Relaxed structures from a DFT study of N on O's site next to interstitial H in TiO2 (I41/amd)

They can include metastable forms and reference structures, such as a clean host or a free molecule. Learned potentials proposed many of the starting structures, and made any amorphous part.

A periodic cell (HNO107Ti54), relaxed in HSE06:
163
Lattice="-3.7593 7.5187 9.5863 -7.5187 3.7593 -9.5863 -13.1577 -1.8797 4.7931" pbc="T T T"
Ti -9.4 3.76 -7.189
O -11.281 3.758 -6.776
O -7.519 3.76 -6.772
O -13.159 3.759 -5.217
O -9.405 3.782 -5.219
Ti -15.035 3.759 -4.798
Ti -11.279 3.761 -4.797
Ti -7.522 3.757 -4.797
O -18.799 1.872 -4.375
O -15.036 1.877 -4.377
O -11.278 1.88 -4.379
O -7.587 1.895 -4.374
O -3.75 1.876 -4.365
O -11.285 5.64 -4.371
O -7.517 5.653 -4.383
O -18.796 3.749 -2.819
O -15.035 3.756 -2.822
O -11.261 3.755 -2.816
O -7.513 3.793 -2.828
O -11.285 7.52 -2.814
Ti -18.8 1.871 -2.399
Ti -15.044 1.876 -2.399
Ti -11.293 1.876 -2.402
Ti -7.549 1.925 -2.372
Ti -3.765 1.892 -2.387
Ti -15.033 5.631 -2.398
Ti -11.276 5.637 -2.397
Ti -7.514 5.653 -2.399
O -9.39 1.829 -1.989
O -16.918 1.88 -1.977
O -13.158 1.881 -1.983
O -16.912 5.629 -1.979
O -13.154 5.626 -1.978
O -9.397 5.65 -1.977
O -5.626 1.979 -1.95
O -18.798 1.862 -0.417
O -15.035 1.877 -0.424
O -11.276 1.884 -0.429
O -7.527 1.919 -0.4
O -3.753 1.865 -0.405
O -18.793 5.646 -0.424
O -15.034 5.634 -0.423
O -11.277 5.641 -0.42
O -7.516 5.634 -0.42
O -11.277 9.389 -0.422
Ti -16.917 1.879 0.001
Ti -13.157 1.879 -0.001
Ti -9.399 1.879 0.015
Ti -5.636 1.893 0.005
Ti -1.88 1.879 0.004
Ti -20.676 5.637 -0.01
Ti -16.916 5.636 -0.004
Ti -13.156 5.637 0
Ti -9.397 5.642 -0.003
Ti -13.157 9.403 0.005
Ti -9.399 9.398 -0.004
O -13.151 -0.002 0.415
O -9.394 0.002 0.421
O -5.656 0 0.408
O -1.865 0 0.423
O -16.921 3.758 0.416
O -13.155 3.756 0.417
O -9.41 3.762 0.421
O -5.625 3.767 0.43
O -16.901 7.511 0.427
O -13.159 7.517 0.421
O -9.392 7.517 0.417
O -16.898 1.886 1.974
O -13.167 1.876 1.972
O -9.403 1.88 1.977
O -5.637 1.882 1.982
O -1.883 1.881 1.978
O -20.672 5.647 1.975
O -16.918 5.637 1.976
O -13.16 5.636 1.976
O -9.394 5.64 1.978
O -5.646 5.644 1.982
O -16.916 9.396 1.981
O -13.16 9.398 1.98
O -9.398 9.395 1.976
Ti -13.161 -0.004 2.396
Ti -9.398 0 2.401
Ti -5.64 -0.001 2.387
Ti -16.915 3.763 2.398
Ti -13.16 3.756 2.395
Ti -9.401 3.768 2.397
Ti -5.639 3.761 2.4
Ti -20.676 7.516 2.393
Ti -16.914 7.516 2.397
Ti -13.15 7.516 2.392
Ti -9.41 7.518 2.396
O -15.042 -0.015 2.815
O -11.28 0 2.812
O -7.519 0.002 2.812
O -18.794 3.767 2.819
O -15.038 3.768 2.815
O -11.28 3.758 2.811
O -7.521 3.758 2.818
O -3.76 3.767 2.817
O -22.557 7.52 2.814
O -18.796 7.522 2.814
O -15.035 7.517 2.819
O -11.279 7.518 2.794
O -7.52 7.522 2.823
O -13.159 -0.002 4.368
O -9.397 -0.011 4.369
O -13.163 3.732 4.366
O -16.916 3.76 4.374
O -9.401 3.773 4.375
O -5.64 3.76 4.375
O -20.676 7.517 4.37
O -16.918 7.513 4.374
O -13.154 7.517 4.382
O -9.404 7.517 4.366
Ti -11.281 0 4.786
Ti -18.796 3.764 4.794
Ti -15.036 3.759 4.792
Ti -11.283 3.762 4.789
Ti -7.519 3.759 4.793
Ti -3.76 3.761 4.793
Ti -18.8 7.52 4.79
Ti -15.042 7.519 4.787
Ti -11.291 7.519 4.803
Ti -7.524 7.518 4.793
O -15.044 1.879 5.215
O -11.275 1.863 5.202
O -7.526 1.877 5.207
O -18.799 5.64 5.216
O -15.034 5.638 5.209
O -11.347 5.622 5.211
O -7.511 5.64 5.222
O -3.759 5.638 5.213
O -11.271 3.724 6.757
O -7.496 3.75 6.768
O -15.025 3.764 6.772
O -18.8 7.519 6.77
O -15.056 7.519 6.765
N -10.978 7.518 6.817
O -7.622 7.518 6.784
H -9.959 7.518 6.9
Ti -15.037 1.879 7.19
Ti -11.272 1.859 7.185
Ti -18.807 5.638 7.193
Ti -15.054 5.641 7.186
Ti -11.308 5.59 7.213
Ti -7.523 5.623 7.199
Ti -3.762 5.636 7.191
O -13.158 1.873 7.607
O -9.384 5.54 7.635
O -16.92 5.639 7.608
O -13.15 5.691 7.596
O -5.643 5.657 7.611
O -15.04 1.879 9.165
O -18.798 5.637 9.174
O -15.035 5.633 9.157
O -11.285 5.599 9.184
O -7.511 5.651 9.182
Ti -16.917 5.638 9.587
Ti -13.157 5.641 9.598
Ti -9.395 5.628 9.59
O -13.169 3.762 10.004
O -16.915 5.639 11.56
O -13.161 5.641 11.561

A periodic cell (HNO107Ti54), relaxed in DD-r2SCAN (16.6% exact exchange):
163
Lattice="-3.7584 7.5168 9.5413 -7.5168 3.7584 -9.5413 -13.1544 -1.8792 4.7706" pbc="T T T"
Ti -9.398 3.76 -7.153
O -11.279 3.757 -6.749
O -7.517 3.76 -6.745
O -13.155 3.759 -5.184
O -9.403 3.782 -5.186
Ti -15.031 3.758 -4.773
Ti -11.276 3.761 -4.773
Ti -7.521 3.759 -4.773
O -18.796 1.872 -4.359
O -15.032 1.877 -4.361
O -11.275 1.881 -4.363
O -7.584 1.895 -4.358
O -11.282 5.639 -4.355
O -7.513 5.652 -4.367
O -3.749 1.876 -4.348
O -18.791 3.748 -2.797
O -15.032 3.756 -2.8
O -11.256 3.755 -2.794
O -7.515 3.793 -2.806
O -11.284 7.519 -2.792
Ti -18.795 1.871 -2.385
Ti -15.04 1.876 -2.386
Ti -11.289 1.876 -2.388
Ti -7.546 1.926 -2.36
Ti -3.765 1.892 -2.374
Ti -15.029 5.63 -2.385
Ti -11.273 5.637 -2.383
Ti -7.512 5.653 -2.386
O -9.388 1.826 -1.983
O -16.913 1.88 -1.972
O -13.154 1.883 -1.977
O -16.908 5.63 -1.975
O -13.15 5.624 -1.973
O -9.395 5.652 -1.972
O -5.626 1.985 -1.946
O -18.793 1.862 -0.406
O -15.032 1.878 -0.413
O -11.273 1.884 -0.417
O -7.525 1.922 -0.389
O -3.753 1.863 -0.395
O -18.788 5.647 -0.413
O -15.031 5.632 -0.412
O -11.275 5.642 -0.409
O -7.514 5.632 -0.409
O -11.275 9.386 -0.411
Ti -16.912 1.879 0.003
Ti -13.154 1.879 0.001
Ti -9.396 1.879 0.017
Ti -5.636 1.894 0.007
Ti -1.88 1.879 0.005
Ti -20.671 5.638 -0.008
Ti -16.912 5.635 -0.001
Ti -13.153 5.636 0.002
Ti -9.395 5.642 -0.001
Ti -13.155 9.401 0.007
Ti -9.397 9.396 -0.002
O -13.148 -0.001 0.409
O -9.39 0.002 0.415
O -5.657 0.001 0.4
O -1.864 0.001 0.417
O -16.918 3.758 0.409
O -13.151 3.756 0.411
O -9.409 3.762 0.414
O -5.622 3.768 0.424
O -16.895 7.51 0.422
O -13.157 7.516 0.414
O -9.389 7.516 0.411
O -16.89 1.886 1.974
O -13.165 1.876 1.972
O -9.4 1.881 1.978
O -5.635 1.882 1.982
O -1.883 1.881 1.978
O -20.666 5.646 1.974
O -16.915 5.636 1.976
O -13.156 5.635 1.976
O -9.392 5.639 1.977
O -5.646 5.643 1.982
O -16.912 9.395 1.98
O -13.157 9.397 1.98
O -9.395 9.394 1.975
Ti -13.158 -0.003 2.387
Ti -9.396 0.001 2.392
Ti -5.639 0 2.378
Ti -16.911 3.762 2.389
Ti -13.156 3.756 2.386
Ti -9.398 3.767 2.388
Ti -5.637 3.762 2.392
Ti -20.671 7.515 2.384
Ti -16.91 7.514 2.388
Ti -13.147 7.515 2.383
Ti -9.407 7.517 2.387
O -15.039 -0.017 2.797
O -11.277 0.001 2.794
O -7.517 0.003 2.794
O -18.789 3.765 2.801
O -15.034 3.769 2.797
O -11.277 3.757 2.794
O -7.519 3.757 2.8
O -3.759 3.768 2.8
O -22.551 7.518 2.796
O -18.791 7.521 2.797
O -15.031 7.516 2.801
O -11.276 7.517 2.777
O -7.518 7.522 2.805
O -13.156 0 4.357
O -9.395 -0.012 4.358
O -13.159 3.73 4.355
O -16.911 3.761 4.363
O -9.399 3.773 4.364
O -5.638 3.759 4.364
O -20.671 7.516 4.359
O -16.913 7.511 4.363
O -13.151 7.517 4.371
O -9.401 7.516 4.354
Ti -11.278 0 4.766
Ti -18.791 3.764 4.774
Ti -15.032 3.759 4.771
Ti -11.28 3.76 4.769
Ti -7.517 3.758 4.773
Ti -3.759 3.76 4.773
Ti -18.795 7.519 4.77
Ti -15.038 7.518 4.767
Ti -11.288 7.518 4.783
Ti -7.522 7.517 4.773
O -15.042 1.879 5.185
O -11.27 1.863 5.173
O -7.524 1.878 5.178
O -18.795 5.639 5.187
O -15.028 5.637 5.181
O -11.343 5.622 5.183
O -7.509 5.64 5.193
O -3.758 5.637 5.184
O -11.273 3.724 6.734
O -7.491 3.749 6.745
O -15.019 3.764 6.75
O -18.794 7.518 6.747
O -15.055 7.518 6.742
N -10.973 7.517 6.796
O -7.626 7.517 6.761
H -9.956 7.517 6.877
Ti -15.034 1.879 7.158
Ti -11.27 1.86 7.153
Ti -18.802 5.638 7.161
Ti -15.049 5.641 7.155
Ti -11.304 5.589 7.18
Ti -7.521 5.622 7.167
Ti -3.761 5.636 7.159
O -13.155 1.871 7.566
O -9.383 5.533 7.594
O -16.916 5.637 7.568
O -13.147 5.694 7.556
O -5.642 5.66 7.57
O -15.036 1.879 9.131
O -18.794 5.637 9.141
O -15.032 5.633 9.124
O -7.51 5.652 9.147
O -11.282 5.596 9.151
Ti -16.913 5.637 9.545
Ti -9.394 5.626 9.547
Ti -13.154 5.641 9.555
O -13.167 3.762 9.952
O -16.909 5.638 11.515
O -13.158 5.641 11.516

A periodic cell (HNO107Ti54), relaxed in r2SCAN:
163
Lattice="-3.7774 7.5549 9.5809 -7.5549 3.7774 -9.5809 -13.221 -1.8887 4.7904" pbc="T T T"
Ti -9.445 3.779 -7.182
O -11.336 3.777 -6.781
O -7.555 3.78 -6.777
O -13.222 3.778 -5.202
O -9.45 3.802 -5.204
Ti -15.107 3.778 -4.793
Ti -11.333 3.781 -4.793
Ti -7.558 3.777 -4.792
O -18.891 1.882 -4.38
O -15.107 1.887 -4.382
O -11.331 1.89 -4.385
O -7.628 1.904 -4.38
O -3.766 1.885 -4.369
O -11.34 5.667 -4.376
O -7.551 5.68 -4.388
O -18.886 3.768 -2.805
O -15.109 3.775 -2.808
O -11.312 3.773 -2.802
O -7.551 3.811 -2.814
O -11.342 7.557 -2.8
Ti -18.89 1.88 -2.395
Ti -15.116 1.886 -2.396
Ti -11.347 1.885 -2.398
Ti -7.586 1.932 -2.37
Ti -3.785 1.9 -2.383
Ti -15.104 5.658 -2.394
Ti -11.329 5.664 -2.393
Ti -7.55 5.68 -2.395
O -9.434 1.83 -1.996
O -16.999 1.89 -1.983
O -13.221 1.894 -1.99
O -5.654 2.001 -1.956
O -16.993 5.66 -1.986
O -13.217 5.651 -1.984
O -9.442 5.681 -1.984
O -18.888 1.869 -0.404
O -15.107 1.887 -0.411
O -11.329 1.894 -0.417
O -7.563 1.932 -0.387
O -3.772 1.87 -0.392
O -18.883 5.675 -0.411
O -15.106 5.66 -0.41
O -11.331 5.67 -0.407
O -7.552 5.66 -0.407
O -11.332 9.432 -0.409
Ti -16.998 1.889 0.004
Ti -13.221 1.889 0.002
Ti -9.444 1.889 0.018
Ti -5.665 1.904 0.007
Ti -1.891 1.889 0.006
Ti -20.776 5.666 -0.008
Ti -16.998 5.664 -0.001
Ti -13.22 5.665 0.002
Ti -9.442 5.671 -0.001
Ti -9.445 9.444 -0.003
Ti -13.222 9.45 0.007
O -13.213 -0.001 0.407
O -9.438 0.002 0.414
O -5.687 0.001 0.398
O -1.871 0.001 0.415
O -17.003 3.776 0.407
O -13.216 3.775 0.41
O -9.456 3.781 0.412
O -5.649 3.787 0.423
O -16.98 7.547 0.42
O -13.224 7.555 0.413
O -9.436 7.554 0.409
O -16.975 1.896 1.985
O -13.233 1.885 1.984
O -9.448 1.891 1.989
O -5.664 1.892 1.993
O -1.893 1.891 1.99
O -20.77 5.674 1.986
O -17.001 5.664 1.988
O -13.223 5.664 1.988
O -9.44 5.668 1.989
O -5.675 5.672 1.994
O -16.998 9.442 1.992
O -13.224 9.445 1.992
O -9.443 9.441 1.987
Ti -13.225 -0.004 2.397
Ti -9.443 0.001 2.402
Ti -5.667 0 2.387
Ti -16.996 3.781 2.399
Ti -13.222 3.774 2.396
Ti -9.446 3.787 2.398
Ti -5.665 3.78 2.401
Ti -20.776 7.552 2.394
Ti -16.996 7.552 2.397
Ti -13.215 7.553 2.392
Ti -9.455 7.555 2.398
O -15.115 -0.019 2.806
O -11.335 0.002 2.802
O -7.555 0.003 2.802
O -18.884 3.784 2.809
O -15.11 3.79 2.805
O -11.334 3.777 2.802
O -7.557 3.777 2.808
O -3.778 3.788 2.808
O -22.666 7.557 2.804
O -18.887 7.56 2.805
O -15.108 7.554 2.809
O -11.333 7.555 2.787
O -7.556 7.561 2.814
O -13.223 0.001 4.379
O -9.443 -0.012 4.379
O -13.226 3.747 4.377
O -16.997 3.78 4.384
O -9.446 3.794 4.386
O -5.667 3.778 4.385
O -16.999 7.548 4.385
O -20.776 7.554 4.38
O -13.218 7.554 4.393
O -9.449 7.554 4.375
Ti -11.335 0.001 4.786
Ti -18.887 3.783 4.794
Ti -15.108 3.779 4.791
Ti -11.337 3.78 4.789
Ti -7.555 3.778 4.793
Ti -3.778 3.78 4.793
Ti -18.891 7.558 4.79
Ti -15.116 7.556 4.786
Ti -11.348 7.556 4.802
Ti -7.561 7.556 4.792
O -15.118 1.889 5.203
O -11.327 1.873 5.192
O -7.563 1.887 5.196
O -18.89 5.668 5.205
O -15.103 5.666 5.199
O -11.405 5.651 5.2
O -7.546 5.669 5.212
O -3.776 5.666 5.202
O -11.328 3.744 6.765
O -15.094 3.783 6.781
O -7.527 3.768 6.777
O -18.89 7.557 6.779
O -15.134 7.556 6.773
N -11.015 7.555 6.825
O -7.671 7.555 6.793
H -9.994 7.554 6.899
Ti -15.109 1.888 7.188
Ti -11.326 1.87 7.184
Ti -11.363 5.62 7.21
Ti -18.897 5.666 7.191
Ti -15.126 5.669 7.184
Ti -7.561 5.65 7.198
Ti -3.781 5.663 7.189
O -13.221 1.882 7.594
O -9.43 5.557 7.624
O -17.001 5.665 7.595
O -13.212 5.729 7.583
O -5.671 5.691 7.599
O -15.112 1.887 9.173
O -11.34 5.624 9.192
O -18.888 5.665 9.182
O -15.107 5.66 9.164
O -7.549 5.681 9.19
Ti -16.999 5.666 9.584
Ti -13.221 5.67 9.596
Ti -9.442 5.655 9.586
O -13.234 3.78 9.989
O -16.994 5.666 11.566
O -13.226 5.669 11.567
